Relaxed surfaces of C9N18Mg11O2H2Cl2 (P-3m1)

Miller indices refer to the conventional cell with roughly a = 3.3 Å, c = 53.2 Å. A slab's termination, or an adsorbate's site, needn't be the most stable one. Unless it was free, the lattice is the bulk crystal's, which may come from another functional.

A (0001) slab (9 C, 2 Cl, 2 H, 11 Mg, 18 N and 2 O atoms), relaxed in r2SCAN+rVV10 with the first 37 atoms held:
44
Lattice="3.2693 0 0 -1.6347 2.8313 0 0 0 65.6338" pbc="T T F"
H 1.635 0.944 12.282
O 1.635 0.944 13.24
Mg 0 0 14.231
N 0 1.888 15.363
C 0 1.888 16.586
N 0 1.888 17.81
Mg 1.635 0.944 18.935
N 0 0 20.06
C 0 0 21.284
N 0 0 22.508
Mg 0 1.888 23.633
N 1.635 0.944 24.758
C 1.635 0.944 25.982
N 1.635 0.944 27.206
Mg 0 0 28.331
N 0 1.888 29.456
C 0 1.888 30.68
N 0 1.888 31.904
Mg 1.635 0.944 33.029
N 0 0 34.154
C 0 0 35.378
N 0 0 36.602
Mg 0 1.888 37.727
N 1.635 0.944 38.852
C 1.635 0.944 40.076
N 1.635 0.944 41.3
Mg 0 0 42.425
N 0 1.888 43.55
C 0 1.888 44.774
N 0 1.888 45.998
Mg 1.635 0.944 47.123
N 0 0 48.248
C 0 0 49.472
N 0 0 50.696
Mg 0 1.888 51.821
N 1.635 0.944 52.946
C 1.635 0.944 54.17
Cl 1.635 0.944 7.16
Mg 0 0 8.652
Cl 0 1.888 10.148
N 1.635 0.944 55.393
Mg 0 0 56.526
O 0 1.888 57.519
H 0 1.888 58.477

A (0001) slab (18 C, 4 Cl, 4 H, 22 Mg, 36 N and 4 O atoms), relaxed in r2SCAN+rVV10 with the first 46 atoms held:
88
Lattice="3.2693 0 0 -1.6347 2.8313 0 0 0 119.0792" pbc="T T F"
N 0 1.888 31.904
Mg 1.635 0.944 33.029
N 0 0 34.154
C 0 0 35.378
N 0 0 36.602
Mg 0 1.888 37.727
N 1.635 0.944 38.852
C 1.635 0.944 40.076
N 1.635 0.944 41.3
Mg 0 0 42.425
N 0 1.888 43.55
C 0 1.888 44.774
N 0 1.888 45.998
Mg 1.635 0.944 47.123
N 0 0 48.248
C 0 0 49.472
N 0 0 50.696
Mg 0 1.888 51.821
N 1.635 0.944 52.946
C 1.635 0.944 54.17
N 1.635 0.944 55.393
Mg 0 0 56.525
O 0 1.888 57.516
H 0 1.888 58.474
Cl 1.635 0.944 60.605
Mg 0 0 62.101
Cl 0 1.888 63.596
H 1.635 0.944 65.727
O 1.635 0.944 66.685
Mg 0 0 67.676
N 0 1.888 68.808
C 0 1.888 70.032
N 0 1.888 71.255
Mg 1.635 0.944 72.38
N 0 0 73.506
C 0 0 74.729
N 0 0 75.953
Mg 0 1.888 77.078
N 1.635 0.944 78.204
C 1.635 0.944 79.427
N 1.635 0.944 80.651
Mg 0 0 81.776
N 0 1.888 82.902
C 0 1.888 84.125
N 0 1.888 85.349
Mg 1.635 0.944 86.474
Cl 1.635 0.944 7.16
Mg 0 0 8.652
Cl 0 1.888 10.148
H 1.635 0.944 12.282
O 1.635 0.944 13.24
Mg 0 0 14.231
N 0 1.888 15.363
C 0 1.888 16.586
N 0 1.888 17.81
Mg 1.635 0.944 18.935
N 0 0 20.06
C 0 0 21.284
N 0 0 22.508
Mg 0 1.888 23.633
N 1.635 0.944 24.758
C 1.635 0.944 25.982
N 1.635 0.944 27.206
Mg 0 0 28.331
N 0 1.888 29.456
C 0 1.888 30.68
N 0 0 87.6
C 0 0 88.823
N 0 0 90.047
Mg 0 1.888 91.172
N 1.635 0.944 92.298
C 1.635 0.944 93.521
N 1.635 0.944 94.745
Mg 0 0 95.87
N 0 1.888 96.996
C 0 1.888 98.219
N 0 1.888 99.443
Mg 1.635 0.944 100.568
N 0 0 101.694
C 0 0 102.917
N 0 0 104.141
Mg 0 1.888 105.266
N 1.635 0.944 106.391
C 1.635 0.944 107.615
N 1.635 0.944 108.839
Mg 0 0 109.971
O 0 1.888 110.964
H 0 1.888 111.923
